Relaxed structures from a DFT study of Ru(dmbd)(CO)2 adsorbed on Ru/Si-terminated CsCl-type RuSi(110)

They can include metastable forms and reference structures, such as a clean host or a free molecule. Learned potentials proposed many of the starting structures, and made any amorphous part.

A slab (C8H10O2Ru57Si56), relaxed in rev-vdW-DF2 with the first 56 atoms held:
133
Lattice="14.3579 0 0 -4.786 11.8446 0 0 0 25" pbc="T T F"
Si 3.59 0 6
Si 10.768 0 6
Ru 1.196 0.846 6
Ru 8.375 0.846 6
Si 5.982 1.692 6
Si 13.161 1.692 6
Ru 3.59 2.538 6
Ru 10.768 2.538 6
Si 1.196 3.384 6
Si 8.375 3.384 6
Ru -1.196 4.23 6
Ru 5.982 4.23 6
Si 3.59 5.076 6
Si 10.768 5.076 6
Ru 1.196 5.922 6
Ru 8.375 5.922 6
Si -1.196 6.768 6
Si 5.982 6.768 6
Ru 3.59 7.614 6
Ru 10.768 7.614 6
Si 1.197 8.46 6
Si 8.375 8.46 6
Ru -1.196 9.306 6
Ru 5.982 9.306 6
Si -3.59 10.152 6
Si 3.59 10.152 6
Ru 1.197 10.999 6
Ru 8.375 10.999 6
Si 0 0 8.072
Si 7.179 0 8.072
Ru 4.786 0.846 8.072
Ru 11.965 0.846 8.072
Si 2.393 1.692 8.072
Si 9.572 1.692 8.072
Ru 0 2.538 8.072
Ru 7.179 2.538 8.072
Si 4.786 3.384 8.072
Si 11.965 3.384 8.072
Ru 2.393 4.23 8.072
Ru 9.572 4.23 8.072
Si 0 5.076 8.072
Si 7.179 5.076 8.072
Ru -2.393 5.922 8.072
Ru 4.786 5.922 8.072
Si 2.393 6.768 8.072
Si 9.572 6.768 8.072
Ru 0 7.614 8.072
Ru 7.179 7.614 8.072
Si -2.393 8.46 8.072
Si 4.786 8.46 8.072
Ru 2.393 9.306 8.072
Ru 9.572 9.306 8.072
Si 0 10.152 8.072
Si 7.179 10.152 8.072
Ru -2.393 10.999 8.072
Ru 4.786 10.999 8.072
Ru 8.375 0.854 10.087
Ru 3.577 2.523 10.146
Ru 10.771 2.537 10.088
Ru -1.18 4.204 10.104
Ru 5.964 4.215 10.08
Ru 1.225 5.886 10.116
Ru 8.363 5.911 10.084
Ru 3.592 7.611 10.079
Ru 10.763 7.616 10.074
Ru -1.189 9.311 10.07
Ru 5.986 9.317 10.081
Ru 1.187 11.03 10.102
Ru 8.393 11.005 10.082
Ru 1.171 0.892 10.153
Si 6.003 1.704 10.215
Si 13.143 1.688 10.207
Si 1.187 3.383 10.221
Si 8.383 3.392 10.179
Si 3.61 5.09 10.195
Si 10.765 5.079 10.177
Si -1.199 6.773 10.175
Si 5.987 6.774 10.176
Si 1.201 8.461 10.174
Si 8.373 8.458 10.182
Si -3.597 10.134 10.173
Si 3.595 10.151 10.182
Si -1.191 11.825 10.201
Si 5.979 11.842 10.177
Ru 11.946 0.808 12.12
Ru 7.217 2.584 12.125
Ru 9.588 4.241 12.125
Ru 4.822 5.945 12.118
Ru 11.945 5.944 12.108
Ru -0.005 7.635 12.109
Ru 7.178 7.62 12.117
Ru 2.403 9.29 12.112
Ru 9.561 9.29 12.123
Ru -2.41 10.941 12.11
Ru 4.78 11.002 12.123
Ru 4.835 0.845 12.234
Si 2.445 1.589 12.196
Si 4.801 3.413 12.21
Si -0.042 5.149 12.238
Si 0.019 10.145 12.236
Si 2.431 11.837 12.246
Si 9.536 11.816 12.248
Si 9.573 1.701 12.312
Ru -0.099 2.639 12.279
Si 11.915 3.389 12.26
Ru 2.382 4.27 12.257
Si 7.22 5.111 12.323
Si 2.397 6.793 12.269
Si 9.548 6.766 12.316
Si -2.413 8.426 12.3
Si 4.799 8.482 12.311
Si 7.167 10.128 12.305
Ru 1.834 2.356 14.293
C 2.302 4.287 14.306
C -0.153 2.615 14.398
H -1.824 10.995 14.37
C 4.923 0.992 14.488
H 5.882 1.496 14.665
H 0.249 11.776 14.75
O -0.986 2.726 15.228
O 2.363 5.038 15.226
C 3.853 1.651 15.295
C -2.144 11.235 15.405
H 4.863 3.561 15.498
H -3.16 10.846 15.545
C 2.724 0.862 15.713
C 4.359 2.813 16.128
H -1.458 10.679 16.069
C 1.59 1.468 16.292
H 0.727 0.855 16.552
H 3.583 3.331 16.702
H 1.649 2.426 16.818
H 5.114 2.425 16.836

A slab (C8H10O2Ru57Si56), relaxed in rev-vdW-DF2 with the first 56 atoms held:
133
Lattice="14.3579 0 0 -4.786 11.8446 0 0 0 25" pbc="T T F"
Si 3.59 0 6
Si 10.768 0 6
Ru 1.196 0.846 6
Ru 8.375 0.846 6
Si 5.982 1.692 6
Si 13.161 1.692 6
Ru 3.59 2.538 6
Ru 10.768 2.538 6
Si 1.196 3.384 6
Si 8.375 3.384 6
Ru -1.196 4.23 6
Ru 5.982 4.23 6
Si 3.59 5.076 6
Si 10.768 5.076 6
Ru 1.196 5.922 6
Ru 8.375 5.922 6
Si -1.196 6.768 6
Si 5.982 6.768 6
Ru 3.59 7.614 6
Ru 10.768 7.614 6
Si 1.197 8.46 6
Si 8.375 8.46 6
Ru -1.196 9.306 6
Ru 5.982 9.306 6
Si -3.59 10.152 6
Si 3.59 10.152 6
Ru 1.197 10.999 6
Ru 8.375 10.999 6
Si 0 0 8.072
Si 7.179 0 8.072
Ru 4.786 0.846 8.072
Ru 11.965 0.846 8.072
Si 2.393 1.692 8.072
Si 9.572 1.692 8.072
Ru 0 2.538 8.072
Ru 7.179 2.538 8.072
Si 4.786 3.384 8.072
Si 11.965 3.384 8.072
Ru 2.393 4.23 8.072
Ru 9.572 4.23 8.072
Si 0 5.076 8.072
Si 7.179 5.076 8.072
Ru -2.393 5.922 8.072
Ru 4.786 5.922 8.072
Si 2.393 6.768 8.072
Si 9.572 6.768 8.072
Ru 0 7.614 8.072
Ru 7.179 7.614 8.072
Si -2.393 8.46 8.072
Si 4.786 8.46 8.072
Ru 2.393 9.306 8.072
Ru 9.572 9.306 8.072
Si 0 10.152 8.072
Si 7.179 10.152 8.072
Ru -2.393 10.999 8.072
Ru 4.786 10.999 8.072
Ru 1.166 0.888 10.128
Ru 8.384 0.86 10.086
Ru 10.785 2.545 10.085
Ru 3.571 2.562 10.112
Ru -1.171 4.207 10.137
Ru 5.977 4.228 10.086
Ru 1.222 5.878 10.139
Ru 8.372 5.911 10.089
Ru 3.576 7.611 10.08
Ru 10.756 7.623 10.071
Ru -1.189 9.304 10.076
Ru 5.981 9.303 10.083
Ru 1.21 10.997 10.079
Ru 8.382 10.999 10.085
Si 5.99 1.69 10.181
Si 13.149 1.677 10.211
Si 1.198 3.38 10.212
Si 8.375 3.382 10.184
Si 3.611 5.084 10.202
Si 10.748 5.076 10.178
Si -1.209 6.788 10.167
Si 5.986 6.775 10.175
Si 1.202 8.473 10.187
Si 8.374 8.463 10.184
Si -3.593 10.147 10.18
Si 3.591 10.153 10.185
Si -1.189 11.841 10.176
Si 5.982 11.84 10.177
Ru 4.811 0.817 12.113
Ru 11.946 0.812 12.127
Ru 7.173 2.547 12.126
Ru 9.574 4.206 12.129
Ru 4.814 5.962 12.119
Ru 11.907 5.969 12.096
Ru -0.006 7.632 12.115
Ru 7.188 7.615 12.12
Ru 2.406 9.302 12.13
Ru 9.567 9.313 12.127
Ru -2.386 10.982 12.106
Ru 4.784 11.003 12.119
Si 2.436 1.626 12.246
Si 11.937 3.344 12.218
Si 4.831 3.381 12.239
Si -0.091 5.153 12.162
Si 2.409 6.77 12.241
Si 9.548 1.678 12.31
Ru 0.037 2.541 12.291
Ru 2.467 4.16 12.265
Si 7.201 5.082 12.309
Si 9.529 6.767 12.302
Si -2.4 8.47 12.283
Si 4.809 8.489 12.309
Si 7.165 10.126 12.315
Si 0.009 10.155 12.311
Si 2.409 11.841 12.3
Si 9.568 11.83 12.271
Ru 0.595 4.515 14.339
C 0.327 2.51 14.374
C 2.583 4.112 14.357
H 12.005 5.077 14.817
H -1.191 6.456 15.146
O 0.393 1.669 15.207
O 3.446 3.974 15.153
C -1.367 5.382 15.179
H 0.637 6.871 15.646
C 1.205 5.971 15.884
H 12.073 3.041 16.039
C -0.752 4.547 16.147
H 2.269 6.141 16.055
C 0.595 4.866 16.549
C 12.833 3.407 16.744
H -0.896 2.566 17.047
H 1.206 2.956 17.385
H 2.405 4.263 17.54
H 12.302 3.783 17.635
C 1.334 4.033 17.556
H 0.95 4.261 18.565

A slab (C8H10O2Ru57Si56), relaxed in rev-vdW-DF2 with the first 56 atoms held:
133
Lattice="14.3579 0 0 -4.786 11.8446 0 0 0 25" pbc="T T F"
Si 3.59 0 6
Si 10.768 0 6
Ru 1.196 0.846 6
Ru 8.375 0.846 6
Si 5.982 1.692 6
Si 13.161 1.692 6
Ru 3.59 2.538 6
Ru 10.768 2.538 6
Si 1.196 3.384 6
Si 8.375 3.384 6
Ru -1.196 4.23 6
Ru 5.982 4.23 6
Si 3.59 5.076 6
Si 10.768 5.076 6
Ru 1.196 5.922 6
Ru 8.375 5.922 6
Si -1.196 6.768 6
Si 5.982 6.768 6
Ru 3.59 7.614 6
Ru 10.768 7.614 6
Si 1.197 8.46 6
Si 8.375 8.46 6
Ru -1.196 9.306 6
Ru 5.982 9.306 6
Si -3.59 10.152 6
Si 3.59 10.152 6
Ru 1.197 10.999 6
Ru 8.375 10.999 6
Si 0 0 8.072
Si 7.179 0 8.072
Ru 4.786 0.846 8.072
Ru 11.965 0.846 8.072
Si 2.393 1.692 8.072
Si 9.572 1.692 8.072
Ru 0 2.538 8.072
Ru 7.179 2.538 8.072
Si 4.786 3.384 8.072
Si 11.965 3.384 8.072
Ru 2.393 4.23 8.072
Ru 9.572 4.23 8.072
Si 0 5.076 8.072
Si 7.179 5.076 8.072
Ru -2.393 5.922 8.072
Ru 4.786 5.922 8.072
Si 2.393 6.768 8.072
Si 9.572 6.768 8.072
Ru 0 7.614 8.072
Ru 7.179 7.614 8.072
Si -2.393 8.46 8.072
Si 4.786 8.46 8.072
Ru 2.393 9.306 8.072
Ru 9.572 9.306 8.072
Si 0 10.152 8.072
Si 7.179 10.152 8.072
Ru -2.393 10.999 8.072
Ru 4.786 10.999 8.072
Ru 1.2 0.857 10.089
Ru 8.349 0.89 10.139
Ru 3.595 2.54 10.086
Ru 10.743 2.559 10.136
Ru -1.213 4.223 10.085
Ru 6 4.207 10.111
Ru 1.187 5.909 10.086
Ru 8.406 5.879 10.128
Ru 3.576 7.616 10.079
Ru 10.762 7.614 10.084
Ru -1.195 9.309 10.084
Ru 5.975 9.309 10.077
Ru 1.21 11.001 10.08
Ru 8.387 10.99 10.071
Si 5.961 1.684 10.203
Si 13.181 1.693 10.179
Si 1.197 3.387 10.184
Si 8.373 3.388 10.212
Si 3.582 5.079 10.181
Si 10.781 5.091 10.21
Si -1.195 6.773 10.177
Si 5.975 6.772 10.176
Si 1.195 8.461 10.185
Si 8.379 8.466 10.18
Si 3.584 10.141 10.187
Si -3.588 10.15 10.184
Si -1.199 11.838 10.176
Si 5.995 11.825 10.167
Ru 4.759 0.807 12.12
Ru 12.024 0.799 12.098
Ru -0.001 2.563 12.129
Ru 2.399 4.223 12.126
Ru -2.373 5.957 12.126
Ru 4.762 5.952 12.113
Ru 0.003 7.61 12.119
Ru 7.173 7.631 12.106
Ru 2.38 9.312 12.13
Ru 9.577 9.3 12.127
Ru -2.401 10.998 12.12
Ru 4.792 10.982 12.115
Si 7.165 0.003 12.247
Si 9.661 1.615 12.162
Si 4.739 3.388 12.241
Si 11.996 3.426 12.218
Si 7.138 5.144 12.246
Si 0.044 0.001 12.301
Si 2.373 1.688 12.309
Ru 7.101 2.613 12.265
Ru 9.539 4.226 12.288
Si 0.024 5.091 12.312
Si 2.377 6.773 12.3
Si 9.576 6.782 12.271
Si -2.378 8.488 12.316
Si 4.778 8.459 12.31
Si -0.022 10.124 12.309
Si 7.186 10.142 12.281
Ru 8.97 2.244 14.34
C 6.995 2.689 14.36
C 9.269 4.249 14.367
H 11.912 1.537 14.762
H 10.681 0.235 15.149
C 10.918 1.297 15.153
O 6.14 2.863 15.158
O 9.229 5.086 15.206
H 4.069 11.771 15.712
C 8.34 0.86 15.941
H 11.961 3.629 15.898
H 7.274 0.748 16.147
C 10.37 2.193 16.105
C 9.02 1.952 16.555
C 11.216 3.312 16.642
H 10.637 4.188 16.951
H 8.531 3.909 17.358
H 11.767 2.935 17.52
H 7.267 2.673 17.566
C 8.349 2.845 17.557
H 8.739 2.619 18.564

A slab (C8H10O2Ru57Si56), relaxed in rev-vdW-DF2 with the first 56 atoms held:
133
Lattice="14.3579 0 0 -4.786 11.8446 0 0 0 25" pbc="T T F"
Si 3.59 0 6
Si 10.768 0 6
Ru 1.196 0.846 6
Ru 8.375 0.846 6
Si 5.982 1.692 6
Si 13.161 1.692 6
Ru 3.59 2.538 6
Ru 10.768 2.538 6
Si 1.196 3.384 6
Si 8.375 3.384 6
Ru -1.196 4.23 6
Ru 5.982 4.23 6
Si 3.59 5.076 6
Si 10.768 5.076 6
Ru 1.196 5.922 6
Ru 8.375 5.922 6
Si -1.196 6.768 6
Si 5.982 6.768 6
Ru 3.59 7.614 6
Ru 10.768 7.614 6
Si 1.197 8.46 6
Si 8.375 8.46 6
Ru -1.196 9.306 6
Ru 5.982 9.306 6
Si -3.59 10.152 6
Si 3.59 10.152 6
Ru 1.197 10.999 6
Ru 8.375 10.999 6
Si 0 0 8.072
Si 7.179 0 8.072
Ru 4.786 0.846 8.072
Ru 11.965 0.846 8.072
Si 2.393 1.692 8.072
Si 9.572 1.692 8.072
Ru 0 2.538 8.072
Ru 7.179 2.538 8.072
Si 4.786 3.384 8.072
Si 11.965 3.384 8.072
Ru 2.393 4.23 8.072
Ru 9.572 4.23 8.072
Si 0 5.076 8.072
Si 7.179 5.076 8.072
Ru -2.393 5.922 8.072
Ru 4.786 5.922 8.072
Si 2.393 6.768 8.072
Si 9.572 6.768 8.072
Ru 0 7.614 8.072
Ru 7.179 7.614 8.072
Si -2.393 8.46 8.072
Si 4.786 8.46 8.072
Ru 2.393 9.306 8.072
Ru 9.572 9.306 8.072
Si 0 10.152 8.072
Si 7.179 10.152 8.072
Ru -2.393 10.999 8.072
Ru 4.786 10.999 8.072
Ru 1.199 0.844 10.076
Ru 8.381 0.848 10.078
Ru 3.609 2.537 10.068
Ru 10.774 2.55 10.081
Ru -1.179 4.238 10.087
Ru 5.947 4.295 10.143
Ru 8.371 5.92 10.089
Ru 1.173 5.961 10.109
Ru 3.599 7.592 10.148
Ru 10.768 7.61 10.089
Ru -1.18 9.272 10.114
Ru 5.969 9.293 10.086
Ru 1.216 10.975 10.099
Ru 8.366 10.992 10.084
Si 10.778 0.01 10.176
Si 5.983 1.683 10.173
Si 13.161 1.689 10.186
Si 1.184 3.358 10.159
Si 8.389 3.384 10.181
Si 3.589 5.055 10.194
Si 10.765 5.075 10.181
Si -1.215 6.761 10.214
Si 5.978 6.779 10.244
Si 1.183 8.466 10.224
Si 8.377 8.463 10.175
Si -3.595 10.149 10.179
Si 3.614 10.182 10.193
Si -1.198 11.842 10.178
Ru 4.778 0.85 12.113
Ru 11.966 0.855 12.12
Ru 0 2.522 12.124
Ru 7.171 2.538 12.102
Ru 2.356 4.163 12.086
Ru 9.576 4.226 12.128
Ru 11.949 5.896 12.128
Si 2.392 6.652 12.075
Ru 7.215 7.643 12.133
Ru 9.576 9.31 12.123
Ru -2.412 11.004 12.112
Ru 4.833 11.032 12.117
Si 4.779 3.36 12.23
Si 7.217 5.078 12.213
Si 4.812 8.515 12.225
Ru 2.389 9.387 12.214
Si 7.191 0.039 12.268
Si 2.37 1.65 12.317
Si 9.57 1.715 12.317
Si 11.963 3.363 12.3
Si -0.034 5.041 12.287
Si 9.588 6.783 12.315
Ru -0.027 7.665 12.263
Si -2.42 8.454 12.285
Si -0.04 10.194 12.256
Si 7.219 10.185 12.331
Si 9.549 11.84 12.306
Ru 4.777 5.938 12.355
Ru 2.111 7.404 14.234
C 2.312 9.356 14.313
C 0.165 7.58 14.467
C 5.402 5.769 14.59
H 5.916 4.807 14.664
H 6.055 6.627 14.761
H 3.958 3.655 14.895
H 2.373 4.435 15.052
C 4.102 5.798 15.161
O 2.335 10.176 15.173
O -0.685 7.646 15.283
H 5.06 8.502 15.321
C 3.418 4.469 15.393
C 3.565 6.981 15.824
C 4.502 8.112 16.186
C 2.245 6.913 16.364
H 3.412 4.268 16.478
H 1.744 5.962 16.544
H 3.946 8.947 16.626
H 5.24 7.755 16.924
H 1.903 7.736 16.994
